Relaxed structures from a DFT study of interstitial H at the double Shockley stacking fault (6,2) on (0001) in SiC (P63mc); 4H polytype

They can include metastable forms, forms that only their symmetry keeps from distorting, and reference structures, such as a clean host or a free molecule. Many lattices were held, and may come from another functional. Learned potentials proposed many of the starting structures, and made any amorphous part.

A periodic cell with the fault and a point defect at one site (144 C, 1 H and 144 Si atoms, charge +1), relaxed in r2SCAN:
289
Lattice="9.2277 -5.3276 0 0 10.6552 0 -1.538 0.8879 30.1994" pbc="T T T"
Si 9.226 -5.327 0.002
Si 4.612 -2.663 0.002
Si 7.688 -2.663 0.002
Si 3.074 0.001 0.002
Si 6.15 0.001 0.002
Si 9.226 0.001 0.002
Si 1.536 2.665 0.002
Si 4.612 2.665 0.002
Si 7.688 2.665 0.002
Si 3.074 5.328 0.002
Si 6.15 5.328 0.002
Si 1.536 7.992 0.002
C 4.61 -2.662 1.892
C 7.686 -2.662 1.893
C -0.003 0.001 1.893
C 3.073 0.001 1.893
C 6.148 0.002 1.892
C 1.534 2.665 1.893
C 4.611 2.665 1.893
C 7.687 2.666 1.892
C -0.003 5.329 1.893
C 3.073 5.329 1.893
C 6.149 5.329 1.892
C 1.535 7.993 1.892
Si 7.686 -4.438 2.517
Si 3.072 -1.774 2.518
Si 6.147 -1.774 2.517
Si 1.534 0.889 2.517
Si 4.61 0.89 2.518
Si 7.685 0.89 2.517
Si -0.004 3.554 2.517
Si 3.072 3.553 2.517
Si 6.149 3.554 2.517
Si 1.534 6.218 2.517
Si 4.611 6.217 2.517
Si -0.003 8.88 2.518
C 7.684 -4.437 4.415
C 6.144 -1.772 4.415
C 1.532 0.891 4.416
C 4.608 0.891 4.416
C 7.682 0.892 4.415
C -0.007 3.555 4.415
C 3.07 3.555 4.416
C 6.146 3.555 4.415
C 1.532 6.219 4.415
C 4.609 6.219 4.415
C -0.006 8.881 4.415
C 3.07 8.882 4.415
Si 4.607 -2.66 5.033
Si 7.68 -2.66 5.028
Si 3.07 0.002 5.03
Si 6.145 0.003 5.033
Si 1.531 2.667 5.027
Si 4.609 2.667 5.03
Si 7.683 2.667 5.033
Si -0.008 5.333 5.028
Si 3.072 5.333 5.028
Si 6.146 5.331 5.033
Si 1.532 7.994 5.033
Si -0.007 10.656 5.029
C 4.605 -2.659 6.927
C 7.676 -2.658 6.921
C 3.068 0.001 6.925
C 6.143 0.005 6.926
C 1.528 2.669 6.93
C 4.609 2.669 6.924
C 7.681 2.668 6.927
C -0.012 5.336 6.921
C 3.072 5.335 6.922
C 6.144 5.332 6.927
C 1.531 7.995 6.927
C -0.009 10.654 6.922
Si 7.679 -0.882 7.549
Si -0.024 1.771 7.524
Si 3.078 1.775 7.53
Si 1.53 4.462 7.524
Si 4.607 -0.885 7.553
Si 6.146 1.78 7.554
Si 4.608 4.445 7.552
Si 7.68 4.442 7.554
Si -0.009 7.112 7.552
Si 3.069 7.11 7.554
Si 6.14 7.107 7.552
Si 1.53 9.769 7.551
C 7.68 -0.883 9.448
C -0.032 1.77 9.436
C 3.063 1.784 9.442
C 1.527 4.472 9.435
C -0.009 7.111 9.45
C 6.141 7.108 9.45
C 4.604 -0.881 9.453
C 6.141 1.781 9.453
C 4.609 4.446 9.451
C 7.685 4.446 9.454
C 3.068 7.106 9.454
C 1.53 9.769 9.451
Si 1.484 2.697 9.852
Si 4.606 -2.66 10.078
Si 7.666 -2.655 10.07
Si 3.064 -0.01 10.075
Si 6.142 0.006 10.077
Si 4.616 2.679 10.076
Si 7.683 2.669 10.078
Si -0.02 5.344 10.07
Si 3.082 5.336 10.081
Si 6.149 5.334 10.078
Si 1.531 7.992 10.078
Si -0.003 10.647 10.081
H 2.288 2.208 11.284
C 4.618 -2.663 11.965
C 7.697 -2.669 11.956
C 3.07 0.001 11.971
C 6.151 0 11.965
C 1.586 2.637 12.036
C 4.611 2.668 11.971
C 7.691 2.66 11.965
C 0.008 5.323 11.956
C 3.078 5.332 11.971
C 6.153 5.328 11.966
C 1.538 7.99 11.966
C -0.002 10.652 11.972
Si 6.153 -1.774 12.598
Si 4.617 0.886 12.606
Si 7.689 0.886 12.598
Si -0.02 3.562 12.578
Si 6.16 3.553 12.601
Si 1.541 6.219 12.602
Si 4.623 6.222 12.602
Si 7.688 6.212 12.602
Si -0.001 8.869 12.603
Si 3.079 8.872 12.601
Si 1.526 0.819 12.666
Si 3.13 3.595 12.663
C 7.694 -4.442 14.483
C 6.159 -1.779 14.48
C 1.543 0.873 14.516
C 4.619 0.885 14.485
C 7.697 0.883 14.479
C 0.022 3.539 14.459
C 6.158 3.549 14.484
C 3.091 3.555 14.514
C 1.543 6.213 14.483
C 4.621 6.213 14.485
C 0.005 8.875 14.485
C 3.082 8.875 14.484
Si 6.158 -3.553 15.118
Si 4.62 -0.892 15.117
Si 7.698 -0.893 15.107
Si 0.001 1.769 15.122
Si 3.088 1.77 15.131
Si 6.159 1.773 15.117
Si 1.545 4.442 15.122
Si 4.632 4.444 15.133
Si 7.696 4.436 15.118
Si 0.005 7.099 15.118
Si 3.082 7.1 15.118
Si 1.544 9.749 15.134
C 6.158 -3.555 16.999
C 4.621 -0.892 16.998
C 7.7 -0.894 16.99
C 0.005 1.774 17
C 3.083 1.772 17.006
C 6.159 1.772 16.998
C 1.542 4.436 16.999
C 4.624 4.438 17.008
C 7.696 4.437 16.999
C 0.006 7.1 16.999
C 3.082 7.099 16.999
C 1.544 9.759 17.008
Si 4.62 -2.668 17.631
Si 7.695 -2.667 17.631
Si 0.006 -0.004 17.633
Si 3.083 -0.006 17.635
Si 6.16 -0.005 17.627
Si 1.543 2.661 17.633
Si 4.622 2.66 17.635
Si 7.696 2.661 17.631
Si 0.005 5.325 17.631
Si 3.082 5.325 17.633
Si 6.161 5.326 17.636
Si 1.544 7.985 17.636
C 4.618 -2.667 19.513
C 7.694 -2.666 19.512
C 0.005 -0.002 19.514
C 3.081 -0.004 19.515
C 6.158 -0.004 19.509
C 1.542 2.661 19.513
C 4.62 2.661 19.515
C 7.694 2.662 19.513
C 0.004 5.325 19.512
C 3.08 5.325 19.513
C 6.158 5.326 19.515
C 1.542 7.987 19.515
Si 7.695 -4.441 20.144
Si 3.08 -1.779 20.144
Si 6.156 -1.779 20.142
Si 1.543 0.885 20.143
Si 4.62 0.885 20.143
Si 7.694 0.886 20.142
Si 0.004 3.549 20.143
Si 3.08 3.549 20.143
Si 6.157 3.55 20.144
Si 1.542 6.212 20.144
Si 4.618 6.213 20.143
Si 0.004 8.877 20.143
C 7.692 -4.441 22.026
C 3.078 -1.778 22.026
C 6.154 -1.778 22.024
C 1.541 0.886 22.025
C 4.617 0.886 22.025
C 7.692 0.886 22.024
C 3.078 3.55 22.025
C 0.002 3.55 22.025
C 6.154 3.55 22.025
C 1.54 6.213 22.026
C 4.616 6.214 22.025
C 0.002 8.878 22.025
Si 6.154 -3.553 22.658
Si 1.54 -0.89 22.658
Si 4.616 -0.89 22.658
Si 7.692 -0.889 22.658
Si 0.002 1.774 22.658
Si 3.079 1.774 22.658
Si 6.154 1.774 22.658
Si 1.54 4.438 22.659
Si 4.616 4.438 22.658
Si 7.692 4.438 22.659
Si 0.002 7.102 22.658
Si 3.078 7.102 22.658
C 6.153 -3.553 24.548
C 1.539 -0.889 24.548
C 4.615 -0.889 24.548
C 7.691 -0.889 24.548
C 0.001 1.775 24.548
C 3.077 1.775 24.548
C 6.153 1.775 24.548
C 1.539 4.439 24.549
C 4.615 4.439 24.548
C 7.691 4.439 24.549
C 0.001 7.103 24.548
C 3.077 7.102 24.549
Si 7.691 -4.44 25.172
Si 3.077 -1.777 25.172
Si 6.153 -1.777 25.172
Si 1.539 0.887 25.172
Si 4.615 0.887 25.172
Si 7.691 0.887 25.172
Si 0.001 3.551 25.172
Si 3.077 3.551 25.172
Si 6.153 3.551 25.172
Si 1.539 6.214 25.173
Si 4.615 6.215 25.172
Si 0.001 8.879 25.172
C 7.69 -4.44 27.058
C 3.076 -1.776 27.059
C 6.152 -1.776 27.059
C 1.538 0.888 27.059
C 4.614 0.888 27.058
C 7.69 0.888 27.059
C 0 3.552 27.059
C 3.076 3.552 27.058
C 6.152 3.551 27.058
C 1.538 6.216 27.059
C 4.614 6.215 27.058
C 0 8.879 27.058
Si 4.614 -2.664 27.688
Si 7.689 -2.664 27.688
Si 0 0 27.688
Si 3.076 0 27.688
Si 6.151 0 27.688
Si 1.538 2.664 27.688
Si 4.614 2.664 27.688
Si 7.689 2.664 27.688
Si 0 5.328 27.688
Si 3.076 5.328 27.688
Si 6.152 5.328 27.687
Si 1.538 7.991 27.688
C 4.612 -2.663 29.582
C 7.688 -2.663 29.582
C -0.002 0.001 29.582
C 3.074 0.001 29.582
C 6.15 0.001 29.582
C 1.536 2.664 29.582
C 4.612 2.664 29.582
C 7.688 2.664 29.582
C -0.002 5.328 29.582
C 3.074 5.328 29.582
C 6.15 5.328 29.581
C 1.536 7.992 29.582

A periodic cell with the fault and a point defect at one site (144 C, 1 H and 144 Si atoms, charge +1), relaxed in r2SCAN:
289
Lattice="9.2277 -5.3276 0 0 10.6552 0 -1.538 0.8879 30.1994" pbc="T T T"
Si 3.067 -0.011 0.002
Si 6.145 0.003 0.005
Si 4.618 2.676 0.002
Si 7.685 2.666 0.004
Si 3.083 5.333 0.006
Si 6.15 5.331 0.005
Si 9.225 5.317 0.006
Si 1.534 7.989 0.005
Si 4.609 7.993 0.004
H 2.337 2.198 1.239
C 4.622 -2.665 1.891
C 7.702 -2.672 1.883
C 3.073 -0.001 1.898
C 6.154 -0.002 1.892
C 1.589 2.634 1.941
C 4.612 2.666 1.898
C 7.694 2.656 1.891
C 0.012 5.32 1.882
C 3.081 5.331 1.896
C 6.155 5.325 1.893
C 1.541 7.989 1.893
C -0.001 10.648 1.896
Si 6.157 -1.776 2.529
Si 4.62 0.884 2.539
Si 7.692 0.882 2.529
Si 6.163 3.548 2.532
Si -0.016 3.56 2.509
Si 1.545 6.218 2.532
Si 4.625 6.22 2.533
Si 7.69 6.207 2.533
Si 0.001 8.866 2.533
Si 3.084 8.87 2.532
Si 1.525 0.815 2.593
Si 3.132 3.598 2.592
C 3.086 -1.781 4.42
C 6.164 -1.781 4.416
C 1.544 0.872 4.449
C 4.621 0.884 4.425
C 7.7 0.88 4.416
C 0.023 3.538 4.393
C 6.161 3.546 4.42
C 3.092 3.554 4.448
C 1.548 6.212 4.419
C 4.622 6.213 4.42
C 7.697 6.209 4.419
C 0.007 8.873 4.421
Si 7.7 -2.672 5.044
Si 0.012 5.323 5.044
Si 4.625 -2.668 5.052
Si 3.091 -0.012 5.064
Si 6.162 -0.006 5.052
Si 1.55 2.657 5.06
Si 4.632 2.657 5.064
Si 7.698 2.656 5.052
Si 3.086 5.335 5.065
Si 6.159 5.322 5.053
Si 1.546 7.988 5.053
Si -0.002 10.643 5.066
C 4.623 -2.667 6.931
C 7.701 -2.667 6.924
C 3.085 -0.005 6.938
C 6.16 -0.004 6.931
C 1.545 2.66 6.933
C 4.624 2.66 6.938
C 7.697 2.658 6.931
C 0.009 5.32 6.924
C 3.084 5.328 6.938
C 6.159 5.323 6.932
C 1.546 7.988 6.932
C 0.004 10.649 6.939
Si 6.161 -3.555 7.566
Si 4.624 -0.892 7.572
Si 7.698 -0.892 7.566
Si 0.006 1.772 7.57
Si 3.085 1.771 7.572
Si 6.161 1.771 7.572
Si 1.545 4.437 7.57
Si 4.622 4.437 7.573
Si 7.695 4.433 7.572
Si 0.008 7.098 7.566
Si 3.084 7.103 7.572
Si 1.545 9.762 7.572
C 6.159 -3.553 9.454
C 1.543 -0.89 9.457
C 4.62 -0.89 9.457
C 7.696 -0.89 9.454
C 0.005 1.774 9.456
C 3.081 1.774 9.457
C 6.158 1.773 9.457
C 1.543 4.438 9.456
C 4.62 4.438 9.458
C 7.695 4.436 9.457
C 0.006 7.1 9.454
C 3.082 7.103 9.457
Si 4.62 -2.665 10.085
Si 7.695 -2.666 10.085
Si 0.005 -0.002 10.085
Si 3.082 -0.002 10.086
Si 6.158 -0.002 10.086
Si 1.543 2.662 10.085
Si 4.62 2.662 10.086
Si 7.696 2.661 10.085
Si 0.005 5.325 10.085
Si 3.081 5.326 10.086
Si 6.158 5.326 10.086
Si 1.543 7.989 10.085
C 4.619 -2.665 11.967
C 7.694 -2.664 11.967
C 0.004 -0.001 11.967
C 3.08 -0.001 11.968
C 6.157 -0.001 11.967
C 1.542 2.663 11.967
C 4.618 2.663 11.967
C 7.694 2.663 11.967
C 0.004 5.327 11.967
C 3.08 5.327 11.968
C 6.156 5.327 11.967
C 1.542 7.99 11.967
Si 7.694 -4.44 12.596
Si 3.08 -1.777 12.596
Si 6.156 -1.776 12.596
Si 1.542 0.887 12.596
Si 4.618 0.887 12.596
Si 7.694 0.887 12.597
Si 0.004 3.551 12.596
Si 3.08 3.551 12.596
Si 6.156 3.551 12.596
Si 1.542 6.215 12.596
Si 4.618 6.215 12.597
Si 0.004 8.879 12.596
C 7.692 -4.439 14.481
C 3.078 -1.776 14.481
C 6.154 -1.776 14.481
C 1.54 0.888 14.481
C 4.616 0.888 14.481
C 7.692 0.888 14.481
C 0.002 3.552 14.481
C 3.078 3.552 14.481
C 6.154 3.552 14.481
C 1.54 6.216 14.481
C 4.616 6.216 14.481
C 0.002 8.88 14.481
Si 6.154 -3.551 15.107
Si 1.54 -0.888 15.107
Si 4.616 -0.888 15.107
Si 7.692 -0.888 15.107
Si 0.002 1.776 15.107
Si 3.078 1.776 15.107
Si 6.154 1.776 15.107
Si 1.54 4.44 15.107
Si 4.616 4.44 15.107
Si 7.692 4.44 15.107
Si 0.002 7.104 15.107
Si 3.078 7.104 15.107
C 6.152 -3.551 16.994
C 1.538 -0.887 16.994
C 4.614 -0.887 16.994
C 7.69 -0.887 16.994
C 0 1.777 16.994
C 3.076 1.777 16.994
C 6.152 1.777 16.994
C 1.538 4.441 16.994
C 4.614 4.441 16.994
C 7.69 4.441 16.994
C 0 7.105 16.994
C 3.076 7.105 16.994
Si 4.614 -2.663 17.618
Si 7.69 -2.663 17.618
Si 0 0.001 17.618
Si 3.076 0.001 17.618
Si 6.152 0.001 17.618
Si 1.538 2.665 17.618
Si 4.614 2.665 17.618
Si 7.69 2.665 17.618
Si 0 5.329 17.618
Si 3.076 5.329 17.618
Si 6.152 5.329 17.618
Si 1.538 7.993 17.618
C 4.611 -2.661 19.507
C 7.687 -2.662 19.507
C -0.003 0.002 19.507
C 3.073 0.002 19.507
C 6.149 0.002 19.507
C 1.535 2.666 19.507
C 4.611 2.666 19.507
C 7.687 2.666 19.507
C -0.003 5.33 19.507
C 3.073 5.33 19.507
C 6.149 5.33 19.507
C 1.535 7.994 19.507
Si 7.687 -4.437 20.129
Si 3.073 -1.773 20.129
Si 6.148 -1.773 20.129
Si 1.535 0.89 20.129
Si 4.611 0.89 20.129
Si 7.686 0.89 20.129
Si -0.003 3.554 20.129
Si 3.073 3.554 20.129
Si 6.149 3.554 20.129
Si 1.535 6.218 20.129
Si 4.611 6.218 20.128
Si -0.003 8.882 20.129
C 7.684 -4.437 22.019
C 3.07 -1.773 22.019
C 6.146 -1.773 22.019
C 1.532 0.891 22.019
C 4.608 0.891 22.019
C 7.684 0.891 22.019
C -0.006 3.555 22.019
C 3.07 3.555 22.019
C 6.146 3.555 22.019
C 1.533 6.219 22.019
C 4.608 6.219 22.019
C -0.005 8.882 22.019
Si 6.146 -3.549 22.644
Si 1.532 -0.885 22.644
Si 4.607 -0.884 22.644
Si 7.684 -0.885 22.643
Si -0.006 1.779 22.644
Si 3.07 1.779 22.644
Si 6.145 1.78 22.644
Si 1.532 4.443 22.644
Si 4.608 4.443 22.644
Si 7.684 4.442 22.644
Si -0.006 7.107 22.644
Si 3.071 7.107 22.644
C 6.145 -3.549 24.541
C 4.606 -0.884 24.541
C 7.682 -0.884 24.542
C -0.007 1.779 24.543
C 3.069 1.779 24.542
C 6.144 1.78 24.541
C 1.532 4.443 24.543
C 4.608 4.443 24.542
C 7.683 4.441 24.542
C -0.006 7.107 24.541
C 3.071 7.108 24.542
C 1.531 9.77 24.542
Si 3.069 -1.772 25.16
Si 6.142 -1.772 25.155
Si 1.532 0.89 25.158
Si 4.607 0.892 25.16
Si 7.681 0.893 25.155
Si -0.007 3.555 25.154
Si 3.071 3.555 25.157
Si 6.145 3.555 25.16
Si 1.533 6.221 25.156
Si 4.608 6.219 25.16
Si 7.682 6.216 25.156
Si -0.006 8.882 25.16
C 6.14 -1.772 27.049
C 7.68 0.895 27.049
C 1.535 6.222 27.05
C 7.682 6.214 27.05
C 3.068 -1.772 27.054
C 1.531 0.889 27.053
C 4.606 0.891 27.054
C -0.009 3.556 27.056
C 3.071 3.556 27.052
C 6.144 3.555 27.054
C 4.607 6.218 27.054
C -0.006 8.882 27.054
Si 7.669 -2.669 27.654
Si 3.07 0.002 27.68
Si 6.143 0.004 27.676
Si 1.539 2.663 27.66
Si 4.608 2.666 27.681
Si 7.682 2.67 27.679
Si -0.007 5.346 27.653
Si 3.071 5.332 27.678
Si 6.144 5.329 27.681
Si 1.532 7.997 27.681
Si 4.604 7.993 27.679
Si -0.007 10.656 27.678
C 7.661 -2.672 29.564
C 3.069 0.004 29.58
C 6.145 0.003 29.576
C 1.525 2.671 29.572
C 4.606 2.666 29.58
C 7.683 2.669 29.577
C 3.073 5.332 29.578
C 6.148 5.33 29.581
C -0.008 5.355 29.563
C 1.533 7.992 29.581
C 4.605 7.993 29.577
C -0.006 10.654 29.578
Si -0.054 3.582 30.006
Si 6.131 -1.77 30.196
Si 7.674 0.902 30.196

A periodic cell with the fault and a point defect at one site (144 C, 1 H and 144 Si atoms, charge +1), relaxed in r2SCAN:
289
Lattice="9.2277 -5.3276 0 0 10.6552 0 -1.538 0.8879 30.1994" pbc="T T T"
Si 6.151 -0.002 -0.003
Si 4.613 2.662 -0.001
Si 7.688 2.662 -0.003
Si 3.075 5.327 -0.003
Si 6.15 5.326 -0.003
C 7.688 -2.666 1.891
C 3.073 -0.006 1.887
C 6.151 -0.003 1.893
C 1.532 2.664 1.885
C 4.611 2.66 1.898
C 7.689 2.662 1.892
C -0.001 5.328 1.89
C 3.075 5.326 1.893
C 6.152 5.325 1.892
C 1.537 7.989 1.891
C 4.615 7.988 1.891
C -0.014 10.646 1.877
Si 1.516 0.876 2.437
Si 6.151 -1.779 2.519
Si 4.616 0.881 2.513
Si 7.689 0.888 2.518
Si 6.152 3.55 2.52
Si -0.007 3.555 2.511
Si 3.073 3.554 2.514
Si 1.537 6.213 2.519
Si 4.616 6.212 2.518
Si 7.687 6.215 2.513
Si 0 8.874 2.513
Si 3.077 8.87 2.511
H 2.548 1.433 4.274
C 7.717 -4.436 4.415
C 6.153 -1.777 4.416
C 1.571 0.913 4.373
C 4.608 0.876 4.423
C 7.691 0.9 4.415
C 3.066 3.549 4.423
C -0.024 3.573 4.411
C 6.154 3.55 4.416
C 1.54 6.213 4.416
C 4.627 6.207 4.415
C 3.083 8.845 4.412
C 0.018 8.894 4.415
Si 7.683 -2.66 5.05
Si 6.165 -0.001 5.049
Si 7.692 2.671 5.047
Si -0.005 5.347 5.048
Si 3.084 5.335 5.048
Si 6.163 5.323 5.047
Si 4.631 7.973 5.048
Si 3.151 -0.107 5.097
Si 4.622 2.667 5.057
Si 1.487 2.771 5.09
Si 1.539 7.978 5.05
Si -0.01 10.644 5.068
C 4.62 -2.666 6.93
C 7.692 -2.662 6.931
C 0.017 0.008 6.929
C 3.08 -0.007 6.942
C 6.157 0.002 6.93
C 1.535 2.669 6.94
C 4.618 2.665 6.932
C 7.696 2.668 6.928
C 0.003 5.331 6.93
C 3.081 5.329 6.93
C 6.16 5.328 6.928
C 1.542 7.99 6.931
Si 6.156 -3.553 7.571
Si 4.63 -0.895 7.58
Si 7.694 -0.886 7.571
Si -0.004 1.781 7.578
Si 3.083 1.78 7.569
Si 6.158 1.777 7.57
Si 4.62 4.443 7.57
Si 7.693 4.44 7.569
Si 1.541 4.454 7.578
Si 0.003 7.105 7.572
Si 3.082 7.104 7.571
Si 1.541 9.758 7.579
C 6.155 -3.551 9.456
C 1.541 -0.888 9.459
C 4.618 -0.888 9.459
C 7.693 -0.887 9.457
C 0.002 1.777 9.458
C 3.078 1.776 9.452
C 6.156 1.777 9.455
C 1.541 4.442 9.459
C 4.618 4.441 9.455
C 7.696 4.442 9.453
C 0.003 7.105 9.456
C 3.079 7.105 9.457
Si 4.617 -2.665 10.09
Si 7.691 -2.662 10.09
Si 0.003 0.001 10.091
Si 3.079 0 10.089
Si 6.157 0.002 10.09
Si 1.541 2.665 10.089
Si 4.618 2.665 10.086
Si 7.694 2.665 10.087
Si 0.002 5.329 10.09
Si 3.081 5.329 10.089
Si 6.156 5.329 10.087
Si 1.541 7.99 10.09
C 4.617 -2.663 11.969
C 7.692 -2.663 11.969
C 0.003 0.001 11.969
C 3.079 0.001 11.968
C 6.155 0.001 11.969
C 1.541 2.664 11.968
C 4.616 2.664 11.966
C 7.693 2.665 11.967
C 0.003 5.328 11.969
C 3.079 5.328 11.968
C 6.155 5.328 11.967
C 1.541 7.992 11.969
Si 7.692 -4.439 12.601
Si 3.079 -1.776 12.6
Si 6.155 -1.775 12.601
Si 1.541 0.888 12.6
Si 4.617 0.889 12.6
Si 7.693 0.889 12.6
Si 0.003 3.552 12.6
Si 3.079 3.552 12.6
Si 6.154 3.552 12.599
Si 1.541 6.216 12.601
Si 4.617 6.216 12.6
Si 0.003 8.88 12.601
C 7.692 -4.44 14.482
C 3.078 -1.776 14.482
C 6.154 -1.776 14.482
C 1.54 0.888 14.482
C 4.616 0.888 14.482
C 7.692 0.888 14.482
C 0.002 3.552 14.482
C 3.078 3.552 14.482
C 6.154 3.552 14.481
C 1.54 6.215 14.482
C 4.616 6.215 14.482
C 0.002 8.879 14.482
Si 6.154 -3.552 15.112
Si 1.54 -0.888 15.112
Si 4.616 -0.888 15.112
Si 7.692 -0.888 15.112
Si 0.002 1.776 15.112
Si 3.078 1.776 15.112
Si 6.154 1.776 15.112
Si 1.54 4.439 15.112
Si 4.616 4.439 15.112
Si 7.692 4.439 15.112
Si 0.002 7.103 15.112
Si 3.078 7.103 15.112
C 6.154 -3.552 16.996
C 1.54 -0.888 16.996
C 4.616 -0.889 16.996
C 7.692 -0.889 16.995
C 0.002 1.775 16.995
C 3.078 1.775 16.995
C 6.154 1.775 16.995
C 1.54 4.439 16.996
C 4.616 4.439 16.995
C 7.692 4.439 16.995
C 0.002 7.103 16.996
C 3.078 7.103 16.995
Si 4.616 -2.664 17.623
Si 7.692 -2.665 17.623
Si 0.002 -0.001 17.623
Si 3.078 -0.001 17.623
Si 6.154 -0.001 17.623
Si 1.54 2.663 17.623
Si 4.616 2.663 17.623
Si 7.692 2.663 17.623
Si 0.002 5.327 17.623
Si 3.078 5.327 17.623
Si 6.154 5.327 17.623
Si 1.54 7.991 17.623
C 4.615 -2.664 19.509
C 7.691 -2.664 19.509
C 0.001 0 19.509
C 3.077 0 19.509
C 6.153 0 19.509
C 1.539 2.663 19.509
C 4.615 2.663 19.509
C 7.69 2.663 19.509
C 0.001 5.327 19.509
C 3.077 5.327 19.509
C 6.153 5.327 19.509
C 1.539 7.991 19.509
Si 7.69 -4.44 20.134
Si 3.076 -1.776 20.134
Si 6.152 -1.776 20.134
Si 1.539 0.887 20.134
Si 4.614 0.887 20.134
Si 7.69 0.888 20.134
Si 0.001 3.551 20.134
Si 3.076 3.551 20.134
Si 6.152 3.551 20.134
Si 1.538 6.215 20.134
Si 4.614 6.215 20.134
Si 0.001 8.879 20.134
C 7.689 -4.44 22.021
C 3.075 -1.776 22.021
C 6.151 -1.776 22.021
C 1.537 0.888 22.021
C 4.613 0.888 22.021
C 7.689 0.888 22.021
C -0.001 3.552 22.021
C 3.075 3.552 22.021
C 6.151 3.552 22.021
C 1.537 6.216 22.021
C 4.613 6.215 22.021
C -0.001 8.879 22.021
Si 6.151 -3.552 22.649
Si 1.537 -0.888 22.649
Si 4.613 -0.888 22.649
Si 7.689 -0.888 22.649
Si -0.001 1.776 22.649
Si 3.075 1.776 22.649
Si 6.151 1.776 22.649
Si 1.537 4.44 22.649
Si 4.613 4.439 22.649
Si 7.689 4.439 22.649
Si -0.001 7.103 22.649
Si 3.075 7.103 22.649
C 4.612 -0.888 24.544
C 7.688 -0.888 24.545
C -0.001 1.775 24.545
C 3.075 1.776 24.545
C 6.15 1.775 24.544
C 1.537 4.439 24.545
C 4.612 4.439 24.545
C 7.688 4.439 24.544
C -0.001 7.103 24.545
C 3.074 7.103 24.544
C 6.15 7.103 24.544
C 1.537 9.767 24.545
Si 6.15 -1.776 25.163
Si 1.537 0.888 25.164
Si 4.613 0.888 25.164
Si 7.688 0.887 25.164
Si -0.001 3.551 25.164
Si 3.075 3.551 25.164
Si 6.15 3.551 25.164
Si 1.537 6.215 25.164
Si 4.612 6.215 25.164
Si 7.688 6.215 25.163
Si -0.001 8.879 25.163
Si 3.074 8.879 25.164
C 6.15 -1.777 27.055
C 1.537 0.887 27.055
C 4.612 0.887 27.056
C 7.688 0.887 27.055
C 6.15 3.55 27.055
C -0.002 3.551 27.055
C 3.075 3.551 27.056
C 1.537 6.215 27.056
C 4.611 6.214 27.055
C 7.688 6.214 27.055
C -0.002 8.878 27.055
C 3.074 8.878 27.055
Si 7.687 -2.665 27.677
Si 3.075 -0.002 27.679
Si 6.15 -0.001 27.68
Si 1.537 2.663 27.679
Si 4.612 2.663 27.681
Si 7.688 2.663 27.68
Si -0.002 5.328 27.679
Si 3.074 5.326 27.681
Si 6.148 5.325 27.678
Si 1.537 7.99 27.68
Si 4.612 7.99 27.68
Si -0.002 10.653 27.678
C 7.687 -2.665 29.576
C 3.076 -0.003 29.578
C 6.151 -0.002 29.58
C 1.537 2.662 29.58
C 4.612 2.662 29.582
C 7.688 2.663 29.579
C -0.001 5.329 29.578
C 3.074 5.325 29.582
C 6.147 5.324 29.575
C 1.537 7.99 29.58
C 4.613 7.989 29.579
C -0.001 10.653 29.577
Si 6.15 -1.777 30.195
Si 1.539 0.883 30.187
Si 7.688 0.888 30.196
Si -0.003 3.554 30.186
Si 7.683 6.211 30.181
Si -0.001 8.876 30.195
Si 3.076 8.876 30.196
